Relaxed structures from a DFT study of one HCl molecule in hydrogenated amorphous silicon carbonitride (SiCN:H) with 39% H (modelled as Si36N22C28H54)

They can include metastable forms, forms that only their symmetry keeps from distorting, and reference structures, such as a clean host or a free molecule. Many lattices were held, and may come from another functional. Learned potentials proposed many of the starting structures, and made any amorphous part.

A cell of the film with one added HCl (28 C, 1 Cl, 55 H, 22 N and 36 Si atoms), relaxed in r2SCAN+rVV10:
142
Lattice="11.2505 -0.0813 -0.3651 -0.0861 11.3931 0.3412 -0.3669 0.3356 11.7494" pbc="T T T"
Si 7.028 0.373 -0.087
H 9.171 2.797 0.058
C 9.439 3.862 0.072
Si 10.949 8.018 0.123
H 3.601 0.77 0.224
H 6.011 1.395 0.287
H 0.141 5.856 0.301
Si 3.992 6.302 0.336
Si 2.507 8.659 0.35
Si 5.41 8.978 0.369
H 9.242 9.579 0.444
H 1.968 2.014 0.507
N 9.452 8.619 0.689
Si 8.134 7.49 0.927
N 0.976 9.253 0.862
N 2.602 7.081 1.027
H 9.527 4.172 1.114
N -0.033 6.46 1.105
N 3.898 9.409 1.161
Cl 1.545 2.914 1.326
H 6.014 5.157 1.281
C 6.593 8.331 1.643
C 5.156 5.686 1.714
H 8.832 11.146 1.709
C 7.752 11.287 1.842
H 9.638 6.192 2.04
Si 1.335 6.678 2.139
H 7.739 0.759 2.171
H 4.57 4.939 2.269
N 8.709 6.549 2.281
Si 0.911 9.539 2.555
Si 5.723 7.083 2.849
H 9.31 9.33 2.793
Si 7.088 9.782 2.762
H -0.081 10.608 2.781
Si 3.928 9.306 2.937
H 10.991 4.583 3.002
N 0.532 7.948 3.113
H 1.955 1.115 3.294
N 2.121 5.675 3.27
H 4.14 2.962 3.37
N 2.389 9.923 3.386
H 5.27 11.35 3.377
H 9.681 1.028 3.548
H 9.381 4.173 3.575
H 1.788 4.79 3.648
N 4.201 7.663 3.59
C 8.622 9.203 3.649
C 5.422 10.275 3.562
C 10.444 4.175 3.853
Si 8.574 7.337 3.853
H 10.748 3.134 3.979
N 6.892 6.969 4.155
C 1.841 0.888 4.357
H 5.289 2.029 4.363
C 4.428 2.71 4.399
Si 3.055 6.604 4.431
C 9.344 0.623 4.508
H 8.285 0.884 4.636
H 0.843 1.244 4.637
H 6.064 4.879 4.569
H 5.452 10.147 4.654
Si 0.312 7.973 4.826
Si 9.519 10.162 4.944
Si 1.791 10.485 4.933
H 6.509 6.926 5.095
C 10.014 6.96 5.114
H 9.897 1.135 5.305
Si 2.983 1.968 5.291
Si 4.972 4.253 5.326
C 0.08 9.804 5.324
Si 10.52 5.179 5.426
N 1.903 7.485 5.396
N 1.912 3.285 5.529
N 3.652 5.407 5.558
H 0.988 2.945 5.783
H 8.283 4.513 6.124
Si 2.319 4.634 6.48
C 9.281 4.459 6.583
H 7.903 9.26 6.562
C 8.984 9.476 6.611
C 2.428 9.993 6.616
N 0.755 5.272 6.713
H 5.022 10.713 6.725
H 6.412 2.947 6.762
H 9.505 3.397 6.771
Si 9.888 7.827 6.842
N 3.543 1.362 6.858
C 5.588 3.646 6.995
Si 2.114 8.097 6.991
H 6.786 6.029 7.057
Si 0.622 9.997 7.144
Si 3.722 11.008 7.401
H 0.678 5.964 7.463
H 8.914 0.567 7.567
H 4.256 7.477 7.634
Si 4.222 2.688 7.84
C 0.423 8.232 7.806
H 6.383 8.379 7.95
C 3.029 4.149 8.132
Si 6.354 4.997 8.057
Si 9.304 10.557 8.095
N 9.022 7.02 8.153
C 3.316 7.437 8.204
Si 9.248 5.275 8.252
H 6.404 11.172 8.447
H 2.145 3.806 8.697
C -0.074 10.683 8.74
H 0.335 0.248 8.82
N 6.041 8.586 8.888
H 6.044 1.771 9.021
H 10.535 4.987 8.961
N 3.808 10.461 9.05
H 7.986 3.424 9.101
C 7.814 4.511 9.119
Si 3.6 5.702 9.062
N 5.336 5.827 9.185
C 4.987 1.862 9.303
Si 0.446 8.969 9.523
C 8.427 9.785 9.546
Si 6.617 10.135 9.487
Si 3.501 8.757 9.557
Si 8.858 7.929 9.671
Si 5.927 7.255 10.014
H 4.96 2.562 10.15
N 10.527 8.138 10.184
Si 4.252 11.619 10.272
N 1.969 8.952 10.369
H 8.944 10.267 10.382
H 2.515 1.72 10.453
H 7.645 1.369 10.752
C 2.996 5.409 10.816
Si 7.713 5.079 10.896
H 1.9 5.378 10.872
C 7.629 6.995 10.891
C 2.885 0.823 10.974
H 3.343 4.384 11.018
C 4.516 7.95 10.992
C 5.723 10.721 11.072
H 10.051 4.281 11.345
H 1.965 11.519 11.419
H 6.452 4.584 11.51

A cell of the film with one added HCl (28 C, 1 Cl, 55 H, 22 N and 36 Si atoms), relaxed in r2SCAN+rVV10:
142
Lattice="11.2505 -0.0813 -0.3651 -0.0861 11.3931 0.3412 -0.3669 0.3356 11.7494" pbc="T T T"
H 10.407 3.983 -0.203
Si 7.034 0.369 -0.096
H 9.143 2.797 0.086
Si 10.95 8.019 0.116
C 9.383 3.867 0.153
H 3.579 0.713 0.269
H 6.021 1.395 0.274
H 0.151 5.869 0.284
Si 3.993 6.3 0.333
Si 2.509 8.659 0.345
Si 5.413 8.976 0.365
H 9.245 9.581 0.438
N 9.453 8.62 0.681
Si 8.135 7.493 0.925
N 0.977 9.25 0.857
N 2.603 7.08 1.025
N -0.031 6.46 1.096
H 9.342 4.16 1.204
N 3.902 9.398 1.16
H 6.017 5.155 1.275
C 6.595 8.328 1.641
C 5.16 5.683 1.709
H 8.832 11.146 1.71
C 7.751 11.286 1.839
H 9.643 6.195 2.036
Si 1.335 6.677 2.134
H 7.736 0.759 2.166
H 4.577 4.936 2.268
N 8.713 6.551 2.277
Si 0.912 9.534 2.548
Si 5.727 7.079 2.846
H 9.31 9.329 2.788
Si 7.089 9.781 2.759
H -0.08 10.601 2.778
Si 3.929 9.297 2.934
H 10.979 4.569 3.001
N 0.53 7.943 3.107
H 2.001 1.102 3.26
N 2.122 5.663 3.258
H 4.151 2.966 3.371
N 2.39 9.911 3.382
H 5.266 11.342 3.376
H 9.682 1.031 3.539
H 9.375 4.163 3.593
H 1.762 4.794 3.648
N 4.203 7.652 3.588
C 8.624 9.203 3.645
C 5.422 10.268 3.561
Si 8.577 7.337 3.849
C 10.44 4.169 3.861
H 10.746 3.13 3.996
N 6.896 6.964 4.152
C 1.856 0.892 4.324
H 5.288 2.025 4.368
C 4.43 2.711 4.402
Si 3.055 6.593 4.425
C 9.35 0.625 4.501
H 8.293 0.888 4.634
H 0.854 1.254 4.579
H 6.063 4.881 4.576
H 5.452 10.139 4.653
Si 0.314 7.972 4.819
Si 9.523 10.165 4.937
Si 1.795 10.485 4.923
H 6.512 6.929 5.091
C 10.017 6.96 5.111
H 9.909 1.136 5.296
Si 2.984 1.965 5.29
Si 4.973 4.251 5.331
C 0.084 9.804 5.317
Si 10.524 5.181 5.426
N 1.903 7.476 5.389
N 1.904 3.272 5.542
N 3.647 5.397 5.557
H 0.99 2.921 5.82
H 8.286 4.494 6.117
Si 2.317 4.625 6.487
C 9.281 4.461 6.584
H 7.907 9.265 6.555
C 8.988 9.481 6.604
C 2.431 9.991 6.607
N 0.755 5.27 6.72
H 5.025 10.704 6.724
H 6.414 2.941 6.763
H 9.517 3.406 6.793
Si 9.892 7.836 6.832
N 3.546 1.354 6.852
C 5.589 3.638 6.997
Si 2.119 8.093 6.983
H 6.791 6.015 7.066
Si 0.626 9.989 7.136
H 0.689 5.997 7.439
Si 3.725 11.001 7.402
H 8.923 0.573 7.554
H 4.26 7.468 7.635
Si 4.221 2.679 7.842
C 0.426 8.22 7.799
H 6.387 8.376 7.944
C 3.032 4.142 8.134
Si 6.348 4.987 8.065
N 9.01 7.039 8.145
Si 9.311 10.564 8.088
Si 9.204 5.307 8.229
C 3.317 7.431 8.202
H 6.401 11.17 8.439
H 2.157 3.784 8.702
C -0.069 10.67 8.73
H 10.518 5.053 8.948
N 6.049 8.583 8.884
H 6.044 1.759 9.016
H 8.006 3.426 9.103
C 7.819 4.51 9.129
Si 3.597 5.693 9.064
N 3.808 10.456 9.05
H 0.266 11.625 9.141
N 5.333 5.822 9.189
C 4.989 1.853 9.301
H 10.84 3.646 9.275
Si 0.447 8.964 9.515
C 8.43 9.795 9.541
Si 6.617 10.137 9.482
Si 3.5 8.755 9.554
Si 8.854 7.943 9.672
Cl -0.121 2.486 9.962
Si 5.926 7.256 10.011
H 4.962 2.554 10.146
N 10.526 8.134 10.176
Si 4.244 11.617 10.283
N 1.968 8.941 10.365
H 8.945 10.285 10.374
H 2.534 1.732 10.531
H 7.657 1.356 10.745
C 2.987 5.403 10.821
Si 7.706 5.084 10.905
H 1.889 5.39 10.869
C 7.628 6.998 10.889
C 2.898 0.808 10.998
H 3.316 4.372 11.022
C 4.516 7.946 10.988
C 5.727 10.715 11.068
H 1.96 11.522 11.402
H 6.43 4.594 11.491

A cell of the film with one added HCl (28 C, 1 Cl, 55 H, 22 N and 36 Si atoms), relaxed in r2SCAN+rVV10:
142
Lattice="11.2505 -0.0813 -0.3651 -0.0861 11.3931 0.3412 -0.3669 0.3356 11.7494" pbc="T T T"
Si 6.981 0.363 -0.079
H 9.145 2.799 0.053
C 9.407 3.866 0.051
Si 10.91 8.005 0.129
H 3.51 0.759 0.241
H 5.965 1.381 0.3
H 0.125 5.856 0.295
Si 3.952 6.292 0.339
Si 2.468 8.652 0.355
Si 5.37 8.969 0.375
H 9.203 9.564 0.444
N 9.412 8.604 0.695
Si 8.092 7.48 0.935
N 0.934 9.239 0.868
N 2.562 7.072 1.031
H 9.52 4.212 1.081
N -0.068 6.445 1.106
Cl 1.367 2.868 1.232
N 3.859 9.394 1.169
H 0.099 3.079 1.31
H 5.971 5.144 1.29
C 5.113 5.675 1.72
C 6.553 8.319 1.65
H 8.79 11.129 1.711
C 7.711 11.276 1.847
H 9.61 6.2 2.046
Si 1.3 6.664 2.144
H 7.703 0.746 2.179
H 4.525 4.931 2.277
N 8.673 6.537 2.287
Si 0.871 9.525 2.56
H 9.27 9.32 2.8
Si 7.048 9.771 2.769
H -0.124 10.59 2.79
Si 5.682 7.072 2.857
Si 3.888 9.293 2.945
H 10.967 4.585 3.018
N 0.493 7.932 3.118
H 1.96 1.088 3.282
N 2.08 5.67 3.282
H 4.123 2.939 3.378
N 2.347 9.905 3.394
H 5.227 11.338 3.378
H 9.645 1.013 3.552
H 9.346 4.167 3.571
H 1.798 4.745 3.599
N 4.162 7.651 3.602
C 5.381 10.265 3.568
C 8.583 9.192 3.655
C 10.407 4.167 3.856
Si 8.536 7.326 3.859
H 10.714 3.127 3.983
N 6.854 6.955 4.16
C 1.817 0.878 4.345
H 5.26 2.013 4.387
C 4.399 2.695 4.413
Si 3.014 6.591 4.442
C 9.309 0.612 4.514
H 8.253 0.88 4.647
H 0.816 1.247 4.597
H 6.026 4.87 4.581
H 5.41 10.141 4.661
Si 0.275 7.961 4.831
Si 1.752 10.475 4.938
Si 9.48 10.15 4.951
H 6.473 6.909 5.1
C 9.976 6.949 5.12
H 9.871 1.122 5.307
Si 2.949 1.954 5.298
Si 4.934 4.241 5.336
C 0.041 9.794 5.331
Si 10.48 5.169 5.431
N 1.864 7.475 5.405
N 1.875 3.267 5.536
N 3.612 5.392 5.566
H 0.951 2.924 5.788
H 8.24 4.507 6.125
Si 2.278 4.618 6.486
C 9.237 4.449 6.585
H 7.862 9.25 6.568
C 8.944 9.465 6.617
C 2.387 9.985 6.623
N 0.714 5.257 6.717
H 4.982 10.699 6.729
H 6.371 2.935 6.774
H 9.458 3.386 6.773
Si 9.849 7.817 6.847
N 3.506 1.349 6.865
C 5.546 3.633 7.004
Si 2.074 8.088 6.999
H 6.741 6.019 7.061
Si 0.582 9.987 7.151
Si 3.683 10.995 7.41
H 0.639 5.951 7.466
H 8.872 0.556 7.572
H 4.216 7.466 7.639
C 0.382 8.221 7.813
Si 4.179 2.675 7.851
H 6.347 8.371 7.954
C 2.987 4.137 8.139
Si 6.309 4.987 8.061
Si 9.263 10.547 8.102
N 8.979 7.009 8.158
C 3.276 7.426 8.211
Si 9.204 5.265 8.254
H 6.364 11.164 8.452
H 2.105 3.792 8.706
C -0.116 10.672 8.748
N 6.003 8.577 8.892
H 6 1.76 9.034
H 10.491 4.972 8.964
H 7.94 3.413 9.105
C 7.77 4.5 9.121
Si 3.557 5.69 9.069
N 3.77 10.449 9.057
N 5.294 5.816 9.194
H 0.21 11.628 9.172
C 4.943 1.851 9.314
Si 0.405 8.958 9.529
Si 6.573 10.128 9.493
Si 3.459 8.749 9.563
C 8.385 9.775 9.552
Si 8.816 7.92 9.676
Si 5.882 7.249 10.017
H 4.91 2.55 10.16
N 10.485 8.125 10.189
Si 4.197 11.612 10.288
N 1.927 8.938 10.374
H 8.903 10.257 10.388
H 2.443 1.703 10.484
H 7.6 1.365 10.765
C 2.95 5.401 10.822
Si 7.655 5.076 10.892
H 1.853 5.386 10.874
C 7.585 6.985 10.897
C 2.833 0.803 10.982
H 3.276 4.369 11.024
C 4.475 7.94 10.997
C 5.681 10.711 11.079
H 9.982 4.313 11.257
H 1.913 11.501 11.422
H 6.409 4.565 11.523

A cell of the film with one added HCl (28 C, 1 Cl, 55 H, 22 N and 36 Si atoms), relaxed in r2SCAN+rVV10:
142
Lattice="11.2505 -0.0813 -0.3651 -0.0861 11.3931 0.3412 -0.3669 0.3356 11.7494" pbc="T T T"
Si 7.077 0.333 -0.113
H 9.325 2.787 -0.01
C 9.589 3.853 -0.01
Si 10.976 8.006 0.114
H 3.58 0.782 0.214
H 6.073 1.362 0.275
H 0.18 5.855 0.29
Si 4.002 6.299 0.329
Si 2.531 8.659 0.343
Si 5.437 8.96 0.361
H 9.259 9.555 0.425
N 9.476 8.599 0.676
Si 8.164 7.469 0.923
N 0.997 9.247 0.854
H 9.742 4.162 1.024
N 2.622 7.083 1.025
N -0.003 6.45 1.098
H 6.069 5.252 1.194
N 3.928 9.395 1.155
H 7.181 3.426 1.375
C 6.62 8.303 1.632
H 8.888 11.049 1.649
C 5.189 5.687 1.679
C 7.816 11.223 1.794
H 9.675 6.177 2.035
H 7.841 0.699 2.118
Si 1.362 6.673 2.136
H 4.683 4.872 2.212
N 8.744 6.53 2.273
Si 0.937 9.528 2.547
Cl 7.294 3.089 2.62
Si 7.124 9.756 2.739
Si 5.748 7.066 2.842
H 9.343 9.302 2.791
H -0.056 10.594 2.779
Si 3.959 9.294 2.931
N 0.555 7.937 3.107
H 2.01 1.104 3.268
N 2.163 5.659 3.252
H 5.313 11.338 3.341
H 4.163 2.951 3.387
H -0.127 4.621 3.388
N 2.416 9.909 3.379
H 9.673 1.019 3.539
H 9.466 4.239 3.514
C 5.46 10.265 3.539
H 1.807 4.789 3.644
N 4.23 7.648 3.59
C 8.649 9.179 3.642
C 10.509 4.178 3.847
Si 8.601 7.316 3.846
H 10.731 3.119 3.996
N 6.92 6.941 4.143
C 1.862 0.885 4.331
H 5.28 2.013 4.397
C 4.427 2.703 4.423
Si 3.079 6.59 4.429
C 9.348 0.604 4.499
H 8.287 0.853 4.629
H 0.855 1.238 4.583
H 6.053 4.895 4.593
H 5.499 10.151 4.633
Si 0.334 7.966 4.819
Si 9.539 10.148 4.935
Si 1.814 10.478 4.921
H 6.535 6.904 5.082
C 10.041 6.95 5.107
H 9.899 1.121 5.296
Si 2.981 1.962 5.303
Si 4.974 4.245 5.341
C 0.103 9.797 5.317
Si 10.549 5.173 5.419
N 1.923 7.471 5.388
N 1.905 3.269 5.551
N 3.652 5.394 5.571
H 0.979 2.932 5.804
H 8.288 4.528 6.074
C 9.279 4.452 6.545
Si 2.324 4.621 6.494
H 7.926 9.246 6.554
C 9.007 9.463 6.603
C 2.45 9.982 6.605
H 9.485 3.385 6.728
N 0.767 5.269 6.731
H 5.042 10.713 6.711
H 6.421 2.932 6.762
Si 9.913 7.817 6.832
N 3.547 1.346 6.863
C 5.597 3.63 7.003
Si 2.138 8.083 6.983
H 6.782 6.02 7.077
Si 0.645 9.986 7.136
Si 3.742 10.995 7.397
H 0.692 5.974 7.47
H 8.933 0.552 7.565
H 4.28 7.449 7.635
Si 4.232 2.668 7.847
C 0.447 8.222 7.798
H 6.43 8.332 7.949
C 3.04 4.128 8.143
Si 6.362 4.974 8.067
N 9.044 7.004 8.14
Si 9.326 10.542 8.088
Si 9.262 5.258 8.217
C 3.337 7.415 8.201
H 6.424 11.136 8.425
H 2.158 3.782 8.708
C -0.052 10.67 8.734
H 10.553 4.957 8.91
N 6.072 8.547 8.88
H 6.063 1.744 9.008
N 3.835 10.439 9.041
H 8.015 3.403 9.082
C 7.84 4.489 9.105
Si 3.609 5.68 9.07
N 5.348 5.787 9.213
H 0.27 11.627 9.157
C 5.01 1.838 9.299
Si 3.523 8.741 9.55
Si 0.47 8.958 9.514
C 8.448 9.763 9.536
Si 6.635 10.106 9.471
Si 8.885 7.912 9.66
Si 5.947 7.227 10.015
H 4.989 2.534 10.148
N 10.553 8.12 10.174
Si 4.266 11.6 10.274
H 2.505 1.685 10.441
N 1.992 8.938 10.363
H 8.96 10.249 10.373
H 7.687 1.332 10.717
C 2.988 5.4 10.824
Si 7.81 5.065 10.876
H 1.889 5.4 10.866
C 7.66 6.966 10.887
C 2.899 0.801 10.963
H 3.308 4.367 11.031
C 4.536 7.933 10.983
C 5.747 10.694 11.055
H 10.166 4.28 11.195
H 1.984 11.495 11.417
H 6.584 4.515 11.552

A cell of the film with one added HCl (28 C, 1 Cl, 55 H, 22 N and 36 Si atoms), relaxed in r2SCAN+rVV10:
142
Lattice="11.2074 -0.1609 0 -0.1613 11.5685 -0.4409 -0.002 -0.445 11.0987" pbc="T T T"
C 1.019 8.034 -0.198
C 5.561 8.316 -0.248
Si 3.714 2.128 -0.016
H 0.106 8.58 0.086
N 3.312 3.811 0.228
H 9.929 5.836 0.156
N 8.154 6.763 0.226
N 6.545 10.929 0.241
Cl 10.925 4.972 0.295
C 5.605 2.369 0.357
Si 4.629 6.846 0.41
Si 7.397 5.21 0.575
N 5.665 5.446 0.711
H 1.522 7.669 0.69
H 10.073 10.6 0.706
H 6.287 0.274 0.757
N 9.065 10.538 0.82
Si 2.867 11.021 0.846
Si 5.808 9.622 1.014
Si 4.839 3.974 1.088
H 8.382 7.285 1.076
H 5.869 1.785 1.249
N 3.186 1.184 1.336
H 0.644 11.239 1.423
N 4.304 10.22 1.667
H 3.014 8.09 1.766
H 0.343 2.183 1.924
C 3.664 7.233 1.936
N 7.076 9.069 2.045
C 1.43 10.717 1.977
H 1.145 9.662 2.07
C 7.968 4.599 2.249
H 3.04 6.362 2.165
H 9.056 4.528 2.344
H 7.557 3.596 2.434
Si 8.576 9.856 2.373
H 0.317 4.711 2.586
H 6.881 8.264 2.638
H 10.455 10.969 2.619
H 9.534 8.757 2.69
C 4.238 3.616 2.788
H 4.278 7.465 2.804
Si 3.478 1.913 2.946
H 3.494 4.389 3.02
H 7.585 5.253 3.043
H 5.756 1.244 3.322
Si 4.484 10.716 3.338
Si 0.46 2.509 3.372
N 0.501 4.224 3.46
H 5.01 3.667 3.556
C 4.807 0.956 3.794
H 1.295 7.198 3.766
H 5.804 7.437 3.862
N 8.496 10.823 3.921
H 9.418 2.115 4.024
C 2.001 1.728 4.109
Si 1.772 -0.189 4.172
H 3.886 6.098 4.157
N 10.306 1.67 4.259
N 5.836 10.071 4.296
N 2.998 10.506 4.254
Si 10.241 -0.06 4.364
H 7.2 1.9 4.686
C 1.357 6.814 4.795
N 0.252 11.115 4.842
H 5.18 4.694 4.932
Si 0.569 5.106 4.936
H 9.436 5.726 4.968
Si 5.76 8.45 4.956
Si 7.143 11.068 5.022
Si 3.176 6.779 5.237
H 8.215 8.198 5.303
H 0.795 7.521 5.421
Si 5.027 1.272 5.611
C 6.887 1.353 5.585
C 10.068 5.144 5.653
H 9.605 4.16 5.783
C 4.063 8.37 5.784
Si 2.243 2.528 5.855
C 7.351 7.945 5.935
Si 3.432 10.165 5.886
N 1.576 4.144 5.968
H 7.335 4.553 6.038
H 7.297 6.851 6.024
C 4.058 2.643 6.44
Si 4.909 4.374 6.351
H 9.553 1.907 6.576
H 10.061 5.652 6.625
N 4.712 -0.099 6.713
C 3.706 5.799 6.849
H 0.206 2.153 6.889
C 6.739 4.147 6.867
C 7.324 10.646 6.916
Si 0.77 -0.137 6.991
C 1.159 1.664 7.134
Si 7.258 2.341 7.122
C 2.096 10.419 7.156
H 1.656 9.43 7.31
Si 2.09 5.007 7.389
Si 4.223 7.496 7.408
H 10.167 9.714 7.444
C 9.007 1.871 7.526
H 1.123 6.114 7.644
Si 7.223 8.851 7.566
C 10.362 10.778 7.649
H 7.005 4.741 7.748
Si 5.884 -0.177 8.008
N 5.712 8.108 8.043
Si 8.864 0.12 8.228
Si 4.475 2.279 8.272
H 9.542 2.479 8.265
C 6.171 1.591 8.455
H 0.743 8.801 8.719
H 10.806 10.786 8.661
Si 1.607 2.252 8.825
N 2.064 3.946 8.77
N 3.303 8.123 8.788
Si 2.998 11.03 8.761
N 4.676 3.857 8.957
C 4.809 10.583 8.978
H 7.022 6.21 9.159
H 9.165 8.576 9.236
C 3.165 1.318 9.341
H 5.595 4.094 9.315
C 8.087 8.794 9.333
H 7.938 4.06 9.373
Si 4.846 8.773 9.374
H 3.281 6.614 9.655
Si 1.872 8.647 9.662
H 0.495 2.044 9.796
Si 3.313 4.319 9.907
C 8.387 0.442 10.065
Si 6.981 1.85 10.133
Si 7.25 7.292 10.148
H 5.192 -0.364 10.288
C 7.877 3.522 10.328
H 0.698 6.712 10.333
N 2.413 10.197 10.274
N 3.441 5.91 10.379
H 9.289 0.919 10.49
H 8.925 3.279 10.55
Si 8.036 10.37 10.529

A cell of the film with one added HCl (28 C, 1 Cl, 55 H, 22 N and 36 Si atoms), relaxed in r2SCAN+rVV10:
142
Lattice="11.2074 -0.1609 0 -0.1613 11.5685 -0.4409 -0.002 -0.445 11.0987" pbc="T T T"
C 5.522 8.331 -0.249
C 1.07 8.061 -0.065
Si 3.695 2.125 -0.016
N 3.29 3.809 0.228
N 8.076 6.794 0.216
H 0.155 8.615 0.195
N 6.525 10.937 0.247
C 5.579 2.358 0.357
Si 4.627 6.842 0.413
Si 7.409 5.235 0.569
H 6.258 0.279 0.735
N 5.66 5.435 0.702
H 10.055 10.595 0.706
H 1.637 7.86 0.837
N 9.047 10.541 0.823
Si 2.843 11.015 0.847
H 8.563 7.259 0.976
Si 5.782 9.629 1.011
Si 4.833 3.971 1.081
N 3.163 1.18 1.332
H 5.837 1.778 1.252
H 0.623 11.244 1.43
N 4.278 10.223 1.669
H 0.35 2.164 1.904
H 3.097 8.105 1.878
C 3.708 7.21 1.968
N 7.043 9.084 2.047
C 1.41 10.722 1.981
H 1.117 9.67 2.08
C 8.043 4.643 2.225
H 3.061 6.355 2.189
H 9.138 4.587 2.251
H 7.66 3.635 2.442
Si 8.548 9.857 2.37
H 0.527 4.702 2.523
H 6.897 8.219 2.562
H 10.441 10.977 2.615
H 9.501 8.755 2.692
C 4.229 3.609 2.781
H 4.378 7.367 2.81
Si 3.47 1.906 2.94
H 3.492 4.385 3.024
H 7.708 5.3 3.037
H 5.748 1.236 3.323
Si 0.458 2.501 3.349
Si 4.468 10.714 3.34
N 0.506 4.221 3.417
H 5.007 3.653 3.544
H 1.335 7.189 3.727
C 4.796 0.953 3.793
H 5.816 7.433 3.875
N 8.48 10.834 3.917
H 9.415 2.131 4.004
C 1.993 1.724 4.102
Si 1.757 -0.189 4.172
N 10.301 1.683 4.242
H 3.921 6.082 4.16
N 5.821 10.075 4.303
N 2.981 10.505 4.257
Si 10.225 -0.051 4.357
H 7.187 1.901 4.691
C 1.382 6.804 4.756
N 0.233 11.123 4.839
H 5.213 4.666 4.917
Si 0.578 5.106 4.898
H 9.459 5.737 4.914
Si 5.76 8.453 4.958
Si 7.13 11.07 5.024
Si 3.197 6.778 5.219
H 8.212 8.201 5.318
H 0.815 7.515 5.374
Si 5.016 1.267 5.61
C 6.873 1.353 5.589
C 10.078 5.148 5.603
H 9.607 4.166 5.725
Si 2.24 2.524 5.839
C 4.056 8.37 5.779
N 1.587 4.145 5.939
C 7.345 7.949 5.946
Si 3.416 10.161 5.888
H 7.291 6.855 6.033
H 7.355 4.557 6.07
Si 4.929 4.365 6.336
C 4.051 2.643 6.436
H 9.541 1.898 6.576
H 10.071 5.643 6.58
N 4.692 -0.099 6.719
C 3.74 5.793 6.829
H 0.197 2.16 6.88
C 6.745 4.141 6.884
C 7.309 10.647 6.919
Si 0.751 -0.139 6.988
C 1.15 1.667 7.122
Si 7.254 2.335 7.128
C 2.074 10.411 7.158
Si 2.128 5.025 7.334
H 1.629 9.424 7.321
Si 4.215 7.5 7.405
C 8.999 1.861 7.528
H 10.161 9.711 7.453
H 1.183 6.142 7.588
Si 7.21 8.855 7.573
C 10.35 10.777 7.654
H 6.998 4.723 7.778
Si 5.868 -0.179 8.012
N 5.69 8.126 8.041
Si 8.85 0.116 8.233
Si 4.469 2.268 8.267
H 9.529 2.483 8.261
C 6.161 1.589 8.461
H 10.797 10.788 8.664
Si 1.6 2.24 8.811
N 2.013 3.983 8.777
N 3.28 8.11 8.785
H 0.711 8.733 8.755
Si 2.971 11.021 8.762
N 4.641 3.849 8.949
C 4.783 10.585 8.979
H 0.571 4.596 9.219
H 6.942 6.222 9.167
H 9.137 8.557 9.249
C 3.149 1.319 9.336
H 5.559 4.107 9.298
C 8.062 8.796 9.337
H 7.959 4.019 9.403
Cl 10.521 4.927 9.423
Si 4.817 8.776 9.375
H 3.278 6.613 9.658
Si 1.853 8.614 9.689
H 0.485 2.082 9.786
Si 3.304 4.322 9.916
C 8.37 0.434 10.067
Si 6.967 1.843 10.145
Si 7.212 7.301 10.153
H 5.16 -0.362 10.292
N 2.386 10.186 10.272
C 7.863 3.499 10.363
N 3.426 5.91 10.387
H 9.27 0.913 10.495
Si 8.015 10.365 10.532
H 8.909 3.259 10.607
H 0.744 6.66 10.619
